Relaxed structures from a DFT study of these cases:
- RuO4 adsorbed on a full inhibitor layer of 1,2,4-triazole (bound by triazole → C2H3N3*; 3.8 per nm²) on bare Ru(0001)
- the reaction RuO4 → RuO3* + O* at a full inhibitor layer of 1,2,4-triazole (bound by triazole → C2H3N3*; 3.8 per nm²) on bare Ru(0001)
- RuO4 adsorbed on a full inhibitor layer of 1,2,4-triazole (bound by triazole → C2H3N3*; 3.8 per nm²), less one molecule per cell, on bare Ru(0001)
- the reaction RuO4 → RuO3* + O* at a full inhibitor layer of 1,2,4-triazole (bound by triazole → C2H3N3*; 3.8 per nm²), less one molecule per cell, on bare Ru(0001)

They can include metastable forms and reference structures, such as a clean host or a free molecule. Learned potentials proposed many of the starting structures, and made any amorphous part.

A slab (C12H18N18O4Ru101, net moment 0.7 μB), relaxed in r2SCAN+rVV10 with the first 50 atoms held:
153
Lattice="13.485 0 0 -6.7425 11.6784 0 0 0 22.5" pbc="T T F"
Ru 0 1.557 6
Ru 2.697 1.557 6
Ru 5.394 1.557 6
Ru 8.091 1.557 6
Ru 10.788 1.557 6
Ru -1.349 3.893 6
Ru 1.348 3.893 6
Ru 4.045 3.893 6
Ru 6.742 3.893 6
Ru 9.439 3.893 6
Ru -2.697 6.229 6
Ru 0 6.229 6
Ru 2.697 6.229 6
Ru 5.394 6.229 6
Ru 8.091 6.229 6
Ru -4.046 8.564 6
Ru -1.349 8.564 6
Ru 1.348 8.564 6
Ru 4.045 8.564 6
Ru 6.742 8.564 6
Ru -5.394 10.9 6
Ru -2.697 10.9 6
Ru 0 10.9 6
Ru 2.697 10.9 6
Ru 5.394 10.9 6
Ru 1.348 0.779 8.126
Ru 4.045 0.779 8.126
Ru 6.742 0.779 8.126
Ru 9.439 0.779 8.126
Ru 12.136 0.779 8.126
Ru 0 3.114 8.126
Ru 2.697 3.114 8.126
Ru 5.394 3.114 8.126
Ru 8.091 3.114 8.126
Ru 10.788 3.114 8.126
Ru -1.349 5.45 8.126
Ru 1.348 5.45 8.126
Ru 4.045 5.45 8.126
Ru 6.742 5.45 8.126
Ru 9.439 5.45 8.126
Ru -2.697 7.786 8.126
Ru 0 7.786 8.126
Ru 2.697 7.786 8.126
Ru 5.394 7.786 8.126
Ru 8.091 7.786 8.126
Ru -4.046 10.121 8.126
Ru -1.349 10.121 8.126
Ru 1.348 10.121 8.126
Ru 4.045 10.121 8.126
Ru 6.742 10.121 8.126
Ru -0.011 1.538 10.219
Ru 2.706 1.572 10.234
Ru 10.786 1.566 10.232
Ru -1.372 3.877 10.227
Ru 1.342 3.899 10.209
Ru 4.033 3.904 10.231
Ru 6.743 3.895 10.237
Ru 9.444 3.873 10.247
Ru -0.009 6.249 10.223
Ru 5.398 6.237 10.231
Ru 8.084 6.235 10.229
Ru 2.705 6.261 10.232
Ru 4.046 8.542 10.234
Ru -5.391 10.884 10.228
Ru 2.694 10.918 10.207
Ru 5.379 10.894 10.224
Ru 5.417 1.536 10.286
Ru 8.069 1.562 10.263
Ru -2.706 6.235 10.255
Ru -4.064 8.548 10.261
Ru 6.742 8.537 10.281
Ru -1.36 8.6 10.294
Ru 1.349 8.571 10.28
Ru -2.681 10.901 10.296
Ru -0.011 10.907 10.255
Ru 1.362 0.78 12.221
Ru 1.3 5.429 12.238
Ru 3.986 10.092 12.247
Ru 9.462 0.727 12.297
Ru 12.141 0.778 12.289
Ru 3.955 0.852 12.33
Ru -0.012 3.085 12.262
Ru 2.639 3.137 12.257
Ru 8.049 3.094 12.318
Ru 5.353 3.18 12.27
Ru -1.307 5.399 12.277
Ru 9.425 5.404 12.281
Ru 4.024 5.452 12.31
Ru 6.775 5.514 12.273
Ru -2.682 7.718 12.344
Ru -4.111 10.035 12.307
Ru 1.426 10.196 12.315
Ru 6.721 10.179 12.26
Ru 10.75 3.12 12.374
Ru -0.04 7.678 12.365
Ru 2.625 7.724 12.417
Ru 5.308 7.822 12.383
Ru 6.725 0.904 12.594
Ru 8.067 7.808 12.563
Ru -1.593 10.253 12.55
O 0.035 9.444 13.361
N 0.272 4.606 13.773
N 7.409 2.172 14.109
N 3.002 0.919 14.236
N 1.956 2.98 14.235
N 7.363 6.41 14.154
N -4.813 8.966 14.163
N 9.524 0.34 14.322
N 12.411 0.786 14.329
N 5.509 3.514 14.317
N 9.256 5.126 14.324
N 3.918 10.027 14.301
N 6.971 10.583 14.295
N 10.742 3.316 14.362
C 0.682 3.53 14.434
N 4.109 5.311 14.36
N -0.101 7.266 14.401
N -2.376 7.503 14.387
N 2.225 7.504 14.351
N 5.206 8.077 14.352
O -2.137 10.249 14.486
H 6.603 6.896 14.664
H 3.263 0.125 14.82
C 2.271 1.827 14.842
C 6.589 2.904 14.832
C -5.482 9.866 14.815
Ru -0.688 11.322 14.813
H 8.951 0.992 14.86
H 11.94 1.529 14.851
C 8.241 5.727 14.901
H 3.642 6.056 14.881
H -3.2 7.794 14.914
C 10.067 4.194 14.983
C 4.844 4.469 15.003
C -1.255 7.429 15.044
C 1.132 7.387 14.999
C 4.559 8.996 14.954
C 3.274 10.996 14.96
C 6.396 11.6 14.967
H 0.074 3.124 15.246
O 5.334 0.96 15.684
O 0.649 10.743 15.71
H 1.884 1.629 15.845
H -5.184 10.114 15.847
H 6.833 3.102 15.884
H 13.308 0.001 16.045
H 8.085 5.636 15.979
H 3.165 10.918 16.042
H 10.053 4.255 16.08
H 4.975 4.526 16.087
H 1.133 7.387 16.099
H -1.241 7.525 16.133
H 4.506 9.027 16.052

A slab (C10H15N15O4Ru101), relaxed in r2SCAN+rVV10 with the first 50 atoms held:
145
Lattice="13.485 0 0 -6.7425 11.6784 0 0 0 22.5" pbc="T T F"
Ru 0 1.557 6
Ru 2.697 1.557 6
Ru 5.394 1.557 6
Ru 8.091 1.557 6
Ru 10.788 1.557 6
Ru -1.349 3.893 6
Ru 1.348 3.893 6
Ru 4.045 3.893 6
Ru 6.742 3.893 6
Ru 9.439 3.893 6
Ru -2.697 6.229 6
Ru 0 6.229 6
Ru 2.697 6.229 6
Ru 5.394 6.229 6
Ru 8.091 6.229 6
Ru -4.046 8.564 6
Ru -1.349 8.564 6
Ru 1.348 8.564 6
Ru 4.045 8.564 6
Ru 6.742 8.564 6
Ru -5.394 10.9 6
Ru -2.697 10.9 6
Ru 0 10.9 6
Ru 2.697 10.9 6
Ru 5.394 10.9 6
Ru 1.348 0.779 8.126
Ru 4.045 0.779 8.126
Ru 6.742 0.779 8.126
Ru 9.439 0.779 8.126
Ru 12.136 0.779 8.126
Ru 0 3.114 8.126
Ru 2.697 3.114 8.126
Ru 5.394 3.114 8.126
Ru 8.091 3.114 8.126
Ru 10.788 3.114 8.126
Ru -1.349 5.45 8.126
Ru 1.348 5.45 8.126
Ru 4.045 5.45 8.126
Ru 6.742 5.45 8.126
Ru 9.439 5.45 8.126
Ru -2.697 7.786 8.126
Ru 0 7.786 8.126
Ru 2.697 7.786 8.126
Ru 5.394 7.786 8.126
Ru 8.091 7.786 8.126
Ru -4.046 10.121 8.126
Ru -1.349 10.121 8.126
Ru 1.348 10.121 8.126
Ru 4.045 10.121 8.126
Ru 6.742 10.121 8.126
Ru -0.003 1.556 10.238
Ru 10.774 1.563 10.235
Ru -1.369 3.867 10.243
Ru 1.354 3.882 10.244
Ru 4.025 3.899 10.247
Ru 6.733 3.895 10.244
Ru 0.006 6.237 10.231
Ru 5.394 6.241 10.235
Ru 8.093 6.241 10.249
Ru 4.055 8.537 10.237
Ru -4.048 8.559 10.249
Ru -1.36 8.57 10.244
Ru -2.699 10.899 10.24
Ru 0 10.902 10.245
Ru 2.683 10.908 10.243
Ru 5.403 10.901 10.227
Ru 2.694 1.568 10.259
Ru 5.396 1.556 10.254
Ru 8.076 1.553 10.256
Ru 9.45 3.889 10.258
Ru -2.693 6.233 10.26
Ru 2.706 6.247 10.269
Ru 1.367 8.567 10.265
Ru 6.737 8.568 10.271
Ru -5.385 10.891 10.264
Ru 1.334 0.739 12.307
Ru 9.406 0.733 12.323
Ru 4.027 0.758 12.28
Ru 12.099 0.824 12.28
Ru 5.36 3.133 12.275
Ru 8.072 3.139 12.267
Ru -0.018 3.154 12.277
Ru -1.312 5.428 12.274
Ru 1.309 5.419 12.267
Ru 4.072 5.442 12.34
Ru 9.441 5.445 12.275
Ru 6.75 5.451 12.255
Ru 8.095 7.733 12.342
Ru -2.651 7.811 12.33
Ru -0.012 7.806 12.268
Ru -4.042 10.118 12.335
Ru -1.346 10.15 12.268
Ru 4.039 10.105 12.254
Ru 1.353 10.18 12.324
Ru 6.767 10.183 12.317
Ru 6.665 0.844 12.382
Ru 2.64 3.1 12.359
Ru 10.723 3.128 12.378
Ru 2.636 7.771 12.401
Ru 5.373 7.84 12.389
O 0.187 4.578 13.869
N 2.088 11.346 14.133
N -6.138 11.366 14.188
N 12.185 0.954 14.32
N 6.536 1.164 14.347
O 2.256 2.975 14.293
N 5.359 3.19 14.328
N 10.537 3.305 14.335
N 9.334 5.315 14.326
N 7.972 7.169 14.341
N 2.289 7.57 14.323
N -0.034 7.782 14.319
N 3.932 9.999 14.3
N -4.106 10.198 14.328
N 4.3 5.231 14.37
N -2.312 8.048 14.352
N 5.413 8.205 14.351
H 8.062 0.125 14.649
H 11.603 1.613 14.845
C 13.171 0.382 14.916
H 7.217 7.643 14.851
H -3.088 8.45 14.88
C 2.941 10.632 14.876
C -5.075 10.78 14.895
C 5.981 2.136 14.966
C 4.817 4.216 15.001
C 9.953 4.249 14.964
H 3.873 5.951 14.951
C 8.551 6.18 14.973
C 1.186 7.636 14.956
C -1.173 7.977 14.987
C 4.73 9.079 14.969
Ru 1.111 3.912 15.411
H -0.168 0.478 15.991
H 8.372 6.033 16.042
H 1.156 7.551 16.049
H 2.781 10.543 15.953
H -5.141 10.866 15.989
H 5.986 2.179 16.064
H 4.807 4.186 16.093
H 9.916 4.261 16.062
H -1.134 8.107 16.071
H 4.72 9.144 16.065
O 0.093 2.833 16.255
O 1.991 5.094 16.268

A slab (C10H15N15O4Ru101), relaxed in r2SCAN+rVV10 with the first 50 atoms held:
145
Lattice="13.485 0 0 -6.7425 11.6784 0 0 0 22.5" pbc="T T F"
Ru 0 1.557 6
Ru 2.697 1.557 6
Ru 5.394 1.557 6
Ru 8.091 1.557 6
Ru 10.788 1.557 6
Ru -1.349 3.893 6
Ru 1.348 3.893 6
Ru 4.045 3.893 6
Ru 6.742 3.893 6
Ru 9.439 3.893 6
Ru -2.697 6.229 6
Ru 0 6.229 6
Ru 2.697 6.229 6
Ru 5.394 6.229 6
Ru 8.091 6.229 6
Ru -4.046 8.564 6
Ru -1.349 8.564 6
Ru 1.348 8.564 6
Ru 4.045 8.564 6
Ru 6.742 8.564 6
Ru -5.394 10.9 6
Ru -2.697 10.9 6
Ru 0 10.9 6
Ru 2.697 10.9 6
Ru 5.394 10.9 6
Ru 1.348 0.779 8.126
Ru 4.045 0.779 8.126
Ru 6.742 0.779 8.126
Ru 9.439 0.779 8.126
Ru 12.136 0.779 8.126
Ru 0 3.114 8.126
Ru 2.697 3.114 8.126
Ru 5.394 3.114 8.126
Ru 8.091 3.114 8.126
Ru 10.788 3.114 8.126
Ru -1.349 5.45 8.126
Ru 1.348 5.45 8.126
Ru 4.045 5.45 8.126
Ru 6.742 5.45 8.126
Ru 9.439 5.45 8.126
Ru -2.697 7.786 8.126
Ru 0 7.786 8.126
Ru 2.697 7.786 8.126
Ru 5.394 7.786 8.126
Ru 8.091 7.786 8.126
Ru -4.046 10.121 8.126
Ru -1.349 10.121 8.126
Ru 1.348 10.121 8.126
Ru 4.045 10.121 8.126
Ru 6.742 10.121 8.126
Ru 8.087 1.549 10.22
Ru -0.005 1.55 10.25
Ru 2.685 1.557 10.248
Ru 5.402 1.56 10.227
Ru 10.786 1.558 10.24
Ru -1.345 3.89 10.221
Ru 1.342 3.89 10.235
Ru 4.034 3.891 10.247
Ru 6.726 3.907 10.236
Ru 9.453 3.9 10.219
Ru 0.002 6.243 10.23
Ru 5.387 6.24 10.247
Ru 4.05 8.552 10.249
Ru -2.715 10.893 10.233
Ru -0.001 10.9 10.248
Ru 5.389 10.889 10.245
Ru -2.696 6.234 10.263
Ru 2.71 6.242 10.275
Ru 8.102 6.233 10.256
Ru -4.049 8.562 10.258
Ru -1.363 8.576 10.266
Ru 1.368 8.562 10.266
Ru 6.74 8.557 10.272
Ru -5.386 10.891 10.284
Ru 2.691 10.908 10.263
Ru 1.354 0.76 12.323
Ru 4.06 0.763 12.313
Ru 6.684 0.782 12.306
Ru 9.409 0.832 12.326
Ru 12.098 0.771 12.293
Ru -0.03 3.107 12.297
Ru 2.621 3.095 12.289
Ru 5.361 3.1 12.266
Ru 8.073 3.109 12.266
Ru 10.759 3.092 12.283
Ru -1.328 5.413 12.281
Ru 1.296 5.418 12.274
Ru 9.445 5.397 12.295
Ru 6.745 5.467 12.28
Ru 8.094 7.703 12.349
Ru -2.666 7.781 12.339
Ru -0.022 7.805 12.276
Ru 3.991 10.1 12.312
Ru -1.366 10.162 12.295
Ru 1.348 10.166 12.321
Ru 6.753 10.163 12.326
Ru 4.061 5.381 12.366
Ru 2.625 7.722 12.412
Ru 5.349 7.842 12.373
Ru -4.071 10.089 12.366
N 9.56 2.574 13.81
N 5.481 0.456 13.904
O 0.095 4.77 13.864
O 1.509 2.626 13.982
N 7.646 6.782 14.216
N 12.111 0.783 14.339
N 4.983 2.764 14.265
N 8.921 4.833 14.262
N 2.24 7.334 14.308
N -0.07 7.682 14.325
N -4.198 10.054 14.343
N -6.312 11.057 14.259
C 8.766 3.45 14.431
N 4.136 4.906 14.403
N -2.356 7.854 14.376
N 5.368 8.157 14.353
N 3.754 9.842 14.357
N 1.57 10.544 14.355
C 4.782 1.41 14.521
H 6.839 7.272 14.667
C 7.961 5.628 14.77
H 11.575 1.427 14.91
C 1.136 7.416 14.942
C -5.208 10.533 14.937
H 0.789 10.855 14.921
C 13.062 0.158 14.953
C 4.384 3.75 14.963
H 3.676 5.586 15.009
C -1.217 7.755 15.004
H -3.157 8.102 14.951
C 4.648 8.986 14.989
C 2.649 10.196 15.009
H 8.071 3.113 15.205
H 4.101 1.145 15.336
Ru 0.713 3.733 15.344
H 7.405 5.293 15.651
H 13.22 0.297 16.024
H 4.082 3.57 15.996
H 1.099 7.244 16.027
H -5.264 10.581 16.034
O -0.599 2.903 16.071
H -1.184 7.746 16.097
H 4.661 9.033 16.087
H 2.643 10.144 16.101
O 1.812 4.573 16.34

A slab (C10H15N15O4Ru101), relaxed in r2SCAN+rVV10 with the first 50 atoms held:
145
Lattice="13.485 0 0 -6.7425 11.6784 0 0 0 22.5" pbc="T T F"
Ru 0 1.557 6
Ru 2.697 1.557 6
Ru 5.394 1.557 6
Ru 8.091 1.557 6
Ru 10.788 1.557 6
Ru -1.349 3.893 6
Ru 1.348 3.893 6
Ru 4.045 3.893 6
Ru 6.742 3.893 6
Ru 9.439 3.893 6
Ru -2.697 6.229 6
Ru 0 6.229 6
Ru 2.697 6.229 6
Ru 5.394 6.229 6
Ru 8.091 6.229 6
Ru -4.046 8.564 6
Ru -1.349 8.564 6
Ru 1.348 8.564 6
Ru 4.045 8.564 6
Ru 6.742 8.564 6
Ru -5.394 10.9 6
Ru -2.697 10.9 6
Ru 0 10.9 6
Ru 2.697 10.9 6
Ru 5.394 10.9 6
Ru 1.348 0.779 8.126
Ru 4.045 0.779 8.126
Ru 6.742 0.779 8.126
Ru 9.439 0.779 8.126
Ru 12.136 0.779 8.126
Ru 0 3.114 8.126
Ru 2.697 3.114 8.126
Ru 5.394 3.114 8.126
Ru 8.091 3.114 8.126
Ru 10.788 3.114 8.126
Ru -1.349 5.45 8.126
Ru 1.348 5.45 8.126
Ru 4.045 5.45 8.126
Ru 6.742 5.45 8.126
Ru 9.439 5.45 8.126
Ru -2.697 7.786 8.126
Ru 0 7.786 8.126
Ru 2.697 7.786 8.126
Ru 5.394 7.786 8.126
Ru 8.091 7.786 8.126
Ru -4.046 10.121 8.126
Ru -1.349 10.121 8.126
Ru 1.348 10.121 8.126
Ru 4.045 10.121 8.126
Ru 6.742 10.121 8.126
Ru 0.009 1.54 10.244
Ru 5.391 1.537 10.239
Ru 2.698 1.56 10.248
Ru 8.079 1.555 10.249
Ru 10.78 1.562 10.238
Ru -1.378 3.892 10.23
Ru 6.751 3.899 10.226
Ru -2.696 6.233 10.25
Ru -0.003 6.226 10.245
Ru 5.388 6.229 10.247
Ru 8.089 6.231 10.25
Ru -4.051 8.547 10.244
Ru 4.05 8.537 10.229
Ru -1.362 8.567 10.24
Ru -2.695 10.899 10.241
Ru 0.004 10.895 10.237
Ru 2.691 10.908 10.237
Ru 5.406 10.897 10.218
Ru 1.355 3.887 10.262
Ru 4.012 3.893 10.256
Ru 9.456 3.886 10.255
Ru 2.698 6.223 10.282
Ru 1.374 8.554 10.258
Ru 6.746 8.564 10.261
Ru -5.384 10.898 10.276
Ru 4.046 10.099 12.248
Ru 4.073 0.745 12.319
Ru 9.397 0.738 12.316
Ru 6.664 0.799 12.347
Ru 12.101 0.803 12.283
Ru -0.09 3.077 12.27
Ru 5.426 3.109 12.254
Ru 8.092 3.126 12.258
Ru -1.286 5.425 12.321
Ru 6.686 5.441 12.286
Ru 9.446 5.443 12.275
Ru 8.108 7.732 12.349
Ru -2.638 7.82 12.329
Ru -0.003 7.839 12.254
Ru -4.054 10.077 12.346
Ru -1.355 10.15 12.263
Ru 1.375 10.171 12.304
Ru 6.765 10.177 12.306
Ru 1.295 0.725 12.399
Ru 10.76 3.131 12.379
Ru 1.326 5.443 12.389
Ru 4.119 5.452 12.366
Ru 2.648 7.8 12.398
Ru 5.378 7.853 12.352
Ru 2.672 3.167 12.464
O 2.755 1.492 13.561
O 2.573 4.602 13.939
O -0.032 5.361 13.983
N 5.529 5.38 14.143
N 2.101 11.314 14.127
N -6.235 11.278 14.207
N 6.429 0.918 14.345
N 12.106 0.886 14.327
N 5.628 3.107 14.311
N 10.46 3.276 14.338
N 9.356 5.351 14.327
N 2.315 7.685 14.322
N 0.009 8.006 14.302
N -2.274 8.185 14.326
N 5.399 8.156 14.34
N 3.964 9.992 14.294
N -4.193 10.129 14.344
Ru 0.883 3.719 14.433
N 8.188 7.332 14.392
H 8.051 0.039 14.646
H 5.499 6.276 14.65
H 11.519 1.552 14.84
H -3.061 8.616 14.825
C 13.072 0.298 14.934
C 5.581 4.284 14.897
C 1.216 7.813 14.947
C 2.958 10.603 14.866
C -5.168 10.694 14.914
C 6.009 1.942 14.97
C 9.915 4.25 14.958
C 8.728 6.316 15.007
H 7.638 7.946 14.984
C -1.133 8.178 14.961
C 4.724 9.035 14.958
O 0.347 2.9 15.809
H 2.785 10.492 15.94
H 13.213 0.385 16.011
H 5.617 4.361 15.986
H 1.172 7.756 16.044
H -1.103 8.342 16.042
H -5.237 10.771 16.008
H 5.96 1.977 16.067
H 9.868 4.26 16.056
H 8.661 6.229 16.095
H 4.672 9.067 16.055
